Relaxed structures: R-3 La4Ti3O12(10-14) on I41/amd TiO2(112)

1 cell of La4Ti3O12(10-14) on 2 of TiO2(112), with [1-210] along [11-1]; the film is strained by −0.9% and −1.6% in the plane and +1.0% along its normal. The learned potential PET-MAD placed the film on the substrate, for up to three pairs of terminations. DFT then relaxed up to 6 Å on each side of the interface, with the rest of the substrate held and the rest of the film rigid, and the same atoms of each slab alone.

The strained slab of R-3 La4Ti3O12(10-14) alone (20 La, 60 O and 15 Ti atoms), relaxed in r2SCAN+rVV10:
95
Lattice="0 5.4594 0 -10.7065 0 0 0 0 33.6" pbc="T T F"
O -5.681 2.575 6.63
O -7.263 4.824 6.843
La -5.213 0.473 7.282
Ti -6.988 3.156 7.741
O -0.354 1.215 8.146
O -8.92 2.899 8.136
La -8.708 0.217 8.458
O -6.713 1.463 8.756
O -3.736 1.5 8.862
Ti -10.6 2.711 9.082
O -3.95 4.41 9.16
O -6.682 4.152 9.265
La -1.792 0.111 9.699
O -1.641 3.107 9.739
O -10.153 4.516 9.978
Ti -3.64 2.842 10.055
O -10.12 1.792 10.564
La -5.403 0.116 10.821
O -7.948 0.39 10.923
O -5.235 2.509 11.024
La -7.676 2.845 11.068
O -2.893 1.378 11.434
Ti -9.572 0.092 11.734
O -3.261 4.137 11.785
O -0.866 5.308 12.219
La -0.792 2.847 12.34
O -9.246 3.976 12.586
O -6.442 4.355 12.698
Ti -2.674 0.122 12.9
O -9.595 1.342 13.12
O -6.799 1.703 13.186
La -4.577 2.866 13.486
O -4.478 0.417 13.569
O -2.121 1.647 13.974
Ti -6.46 0.12 14.082
O -2.429 4.375 14.415
La -8.29 2.845 14.712
O -0.08 3.197 14.785
O -8.095 5.236 14.925
La -10.595 0.131 14.996
O -5.74 4.063 15.292
Ti -1.714 2.854 15.626
O -6.058 1.333 15.736
O -3.698 2.555 16.142
La -3.598 0.105 16.22
O -1.375 1.272 16.523
O -9.289 1.631 16.59
Ti -5.5 2.852 16.807
O -1.715 4.072 17.026
O -9.625 4.433 17.093
La -7.404 0.136 17.392
O -7.305 3.147 17.475
O -4.947 4.377 17.88
Ti -9.287 2.85 17.989
O -5.256 1.645 18.321
La -0.41 0.115 18.619
O -2.906 0.467 18.691
O -0.215 2.506 18.831
La -2.715 2.861 18.903
O -8.566 1.334 19.198
Ti -4.54 0.124 19.532
O -8.885 4.063 19.642
O -6.524 5.285 20.048
La -6.425 2.835 20.126
O -4.202 4.002 20.43
O -1.409 4.361 20.496
Ti -8.327 0.122 20.713
O -4.542 1.342 20.933
O -1.746 1.703 20.999
La -10.224 2.856 21.265
O -10.127 0.391 21.403
O -7.725 1.572 21.816
Ti -1.428 0.149 21.889
O -8.096 4.333 22.179
La -3.336 2.861 22.538
O -5.761 3.194 22.58
O -3.057 5.318 22.69
La -5.607 0.14 22.78
O -0.92 3.866 23.032
O -0.826 1.146 23.634
Ti -7.364 2.863 23.553
O -9.364 2.592 23.848
La -9.198 0.136 23.924
O -7.063 1.287 24.437
O -4.342 1.535 24.362
Ti -0.408 2.973 24.516
O -7.263 4.191 24.756
O -4.258 4.223 24.857
La -2.28 0.019 25.157
O -10.661 4.476 25.448
O -2.069 2.759 25.473
Ti -4.002 2.52 25.88
La -5.748 5.199 26.3
O -3.715 0.86 26.781
O -5.317 3.107 26.983

The interface (20 La, 124 O and 47 Ti atoms), relaxed in r2SCAN+rVV10:
191
Lattice="0 5.4594 0 -10.7065 0 0 0 0 53.76" pbc="T T F"
O -5.431 2.22 7.172
O -0.078 2.22 7.172
O -6.616 4.95 7.173
O -1.263 4.95 7.173
Ti -6.478 1.005 8.159
Ti -1.125 1.005 8.159
Ti -5.57 3.733 8.158
Ti -0.217 3.733 8.158
O -10.64 0.151 9.152
O -5.286 0.151 9.152
O -6.759 2.88 9.153
O -1.406 2.88 9.153
O -8.027 0.786 9.414
O -2.674 0.786 9.414
O -9.373 3.515 9.415
O -4.019 3.515 9.415
Ti -8.112 2.453 10.441
Ti -2.759 2.453 10.441
Ti -9.287 5.182 10.438
Ti -3.934 5.182 10.438
O -9.381 1.464 11.406
O -4.028 1.464 11.406
O -8.019 4.193 11.408
O -2.665 4.193 11.408
O -6.716 2.121 11.791
O -1.363 2.121 11.791
O -10.683 4.851 11.79
O -5.33 4.851 11.79
Ti -5.353 1.102 12.753
Ti 0 1.102 12.753
Ti -6.692 3.832 12.753
Ti -1.338 3.832 12.753
O -6.692 0.102 13.725
O -1.338 0.102 13.725
O -5.353 2.831 13.725
O 0 2.831 13.725
O -9.368 0.79 14.113
O -4.015 0.79 14.113
O -8.03 3.52 14.113
O -2.677 3.52 14.113
Ti -9.368 2.519 15.085
Ti -4.015 2.519 15.085
Ti -8.03 5.249 15.085
Ti -2.677 5.249 15.085
O -8.03 1.519 16.058
O -2.677 1.519 16.058
O -9.368 4.249 16.058
O -4.015 4.249 16.058
O -5.353 2.208 16.445
O 0 2.208 16.445
O -6.692 4.937 16.445
O -1.338 4.937 16.445
Ti -6.692 1.207 17.418
Ti -1.338 1.207 17.418
Ti -5.353 3.937 17.418
Ti 0 3.937 17.418
O -5.353 0.207 18.391
O 0 0.207 18.391
O -6.692 2.937 18.391
O -1.338 2.937 18.391
O -8.03 0.895 18.778
O -2.677 0.895 18.778
O -9.368 3.625 18.778
O -4.015 3.625 18.778
Ti -8.03 2.625 19.751
Ti -2.677 2.625 19.751
Ti -9.368 5.354 19.751
Ti -4.015 5.354 19.751
O -4.105 1.648 20.6
O -9.387 1.626 20.704
O -2.645 4.373 20.702
O -8.064 4.332 20.793
O -6.732 2.289 21.1
O -1.315 2.316 21.131
O -5.361 4.964 21.097
O -10.662 5.053 21.161
Ti -5.44 1.245 21.968
Ti -1.271 4.039 22.01
Ti -10.628 1.327 22.214
Ti -6.741 4.022 22.163
O -3.84 0.987 23.025
O -6.618 0.247 23.075
O -5.457 2.891 23.096
O -1.199 0.275 23.216
O -0.145 3.008 23.193
O -2.652 3.735 23.314
O -9.174 1.219 23.398
O -7.911 3.69 23.654
Ti -2.878 0.13 24.215
Ti -3.94 2.878 24.187
Ti -8.112 0.038 24.437
Ti -9.491 2.97 24.545
O -4.212 4.453 25.058
O -3.26 1.581 25.328
O -9.539 4.658 25.293
O -7.26 0.548 25.891
O -9.598 2.02 25.988
La -4.902 0.448 27.006
Ti -8.891 0.482 27.382
O -2.782 4.919 27.504
O -2.018 2.183 27.706
O -10.676 0.179 27.802
O -8.325 4.432 28.081
La -10.581 3.227 28.213
Ti -1.783 0.601 28.552
O -8.645 1.684 28.698
O -5.595 1.862 28.697
O -5.395 4.596 28.724
La -3.42 3.3 29.37
O -3.348 0.884 29.668
O -0.8 1.8 29.967
La -7.2 3.269 30.026
O -1.379 4.525 29.994
Ti -5.335 0.545 30.058
O -9.649 3.631 30.526
O -7.047 0.179 30.631
La -9.477 0.594 30.886
O -4.595 4.644 31.222
O -5.134 1.947 31.412
Ti -0.583 3.256 31.412
O -2.608 2.967 31.897
La -2.424 0.527 31.999
O -0.234 1.772 32.441
O -8.145 2.107 32.353
Ti -4.405 3.316 32.601
O -0.62 4.536 32.821
O -8.53 4.897 32.887
La -6.309 0.6 33.186
O -6.21 3.611 33.269
O -3.852 4.841 33.674
Ti -8.192 3.314 33.783
O -4.161 2.11 34.115
La -10.021 0.579 34.413
O -1.811 0.932 34.485
O -9.827 2.97 34.625
La -1.62 3.325 34.697
O -7.471 1.798 34.992
Ti -3.445 0.589 35.326
O -7.79 4.527 35.437
O -5.429 0.29 35.842
La -5.33 3.299 35.921
O -3.107 4.466 36.224
O -0.314 4.825 36.291
Ti -7.232 0.587 36.507
O -3.447 1.806 36.727
O -0.651 2.167 36.793
La -9.135 3.33 37.093
O -9.037 0.881 37.176
O -6.679 2.111 37.581
Ti -0.312 0.584 37.689
O -6.987 4.839 38.022
La -2.142 3.309 38.319
O -4.638 3.661 38.392
O -1.947 0.24 38.532
La -4.447 0.596 38.603
O -10.298 4.527 38.899
Ti -6.272 3.318 39.233
O -10.617 1.797 39.343
O -8.256 3.02 39.749
La -8.157 0.569 39.827
O -5.934 1.736 40.13
O -3.141 2.096 40.197
Ti -10.059 3.316 40.414
O -6.274 4.536 40.633
O -3.477 4.897 40.7
La -1.363 0.586 41.023
O -1.138 3.516 41.184
O -9.54 4.925 41.458
Ti -3.174 3.279 41.63
O -9.598 2.286 41.95
La -4.994 0.571 42.159
O -7.451 0.893 42.359
O -4.843 3.095 42.372
La -7.29 3.321 42.762
O -2.78 1.709 42.881
Ti -9.189 0.658 42.99
O -0.468 0.592 43.266
O -2.618 4.424 43.333
La -0.366 3.304 43.682
O -5.876 4.707 44.122
O -8.957 4.605 44.152
O -9.128 1.781 44.549
Ti -1.952 0.519 44.569
O -5.972 2.002 44.575
La -3.905 3.16 44.758
O -1.698 2.171 45.276
Ti -5.768 0.459 45.431
O -3.85 0.391 45.465
O -0.865 4.924 45.582
La -9.282 0.253 46.105
O -7.104 0.165 46.628

The strained slab of R-3 La4Ti3O12(10-14) alone (20 La, 60 O and 15 Ti atoms), relaxed in r2SCAN+rVV10:
95
Lattice="0 5.4594 0 -10.7065 0 0 0 0 33.6" pbc="T T F"
O -7.375 1.029 6.646
La -5.165 0.929 7.196
O -2.894 1.73 7.703
O -10.605 0.873 7.788
Ti -8.702 0.757 7.858
O -2.028 4.488 8.014
La -10.553 3.482 8.556
Ti -1.796 0.686 8.715
O -8.517 4.679 8.733
O -5.343 4.846 8.76
O -8.566 1.956 9.176
O -5.505 2.054 9.152
La -3.388 3.358 9.619
O -3.291 0.601 10.005
O -1.129 2.211 9.972
Ti -5.276 0.539 10.297
O -0.972 4.941 10.412
La -7.166 3.338 10.568
O -7.007 0.296 10.931
O -9.615 3.547 10.942
La -9.469 0.623 11.138
O -4.843 4.389 11.37
Ti -0.582 3.373 11.685
O -4.917 1.736 11.834
O -2.611 3.142 12.122
La -2.417 0.595 12.272
O -0.297 1.761 12.593
O -8.135 2.113 12.677
Ti -4.393 3.328 12.894
O -0.608 4.548 13.114
O -8.518 4.908 13.18
La -6.296 0.612 13.479
O -6.198 3.623 13.562
O -3.84 4.853 13.967
Ti -8.18 3.325 14.076
O -4.148 2.121 14.408
La -10.009 0.591 14.706
O -1.799 0.943 14.778
O -9.814 2.982 14.918
La -1.608 3.337 14.99
O -7.459 1.81 15.285
Ti -3.433 0.6 15.619
O -7.778 4.538 15.73
O -5.417 0.302 16.135
La -5.318 3.31 16.214
O -3.094 4.478 16.517
O -0.302 4.837 16.584
Ti -7.22 0.598 16.8
O -3.435 1.818 17.02
O -0.638 2.179 17.086
La -9.123 3.342 17.386
O -9.024 0.893 17.469
O -6.667 2.123 17.874
Ti -0.3 0.596 17.982
O -6.975 4.851 18.315
La -2.129 3.32 18.612
O -4.626 3.673 18.685
O -1.934 0.252 18.825
La -4.435 0.607 18.896
O -10.286 4.539 19.192
Ti -6.26 3.33 19.526
O -10.604 1.809 19.636
O -8.244 3.031 20.042
La -8.144 0.581 20.12
O -5.921 1.748 20.423
O -3.128 2.107 20.49
Ti -10.047 3.328 20.707
O -6.261 4.548 20.926
O -3.465 4.908 20.993
La -1.35 0.598 21.317
O -1.126 3.528 21.477
O -9.527 4.937 21.752
Ti -3.162 3.291 21.923
O -9.586 2.298 22.243
La -4.981 0.583 22.452
O -7.439 0.905 22.652
O -4.831 3.107 22.665
La -7.278 3.333 23.055
O -2.768 1.72 23.174
Ti -9.177 0.669 23.283
O -0.455 0.604 23.559
O -2.605 4.436 23.626
La -0.354 3.316 23.975
O -8.944 4.617 24.445
O -5.864 4.718 24.415
O -9.116 1.793 24.842
Ti -1.94 0.53 24.862
O -5.96 2.014 24.868
La -3.892 3.172 25.051
O -1.685 2.183 25.569
Ti -5.756 0.471 25.724
O -3.838 0.402 25.758
O -0.853 4.936 25.875
La -9.269 0.264 26.398
O -7.092 0.177 26.921
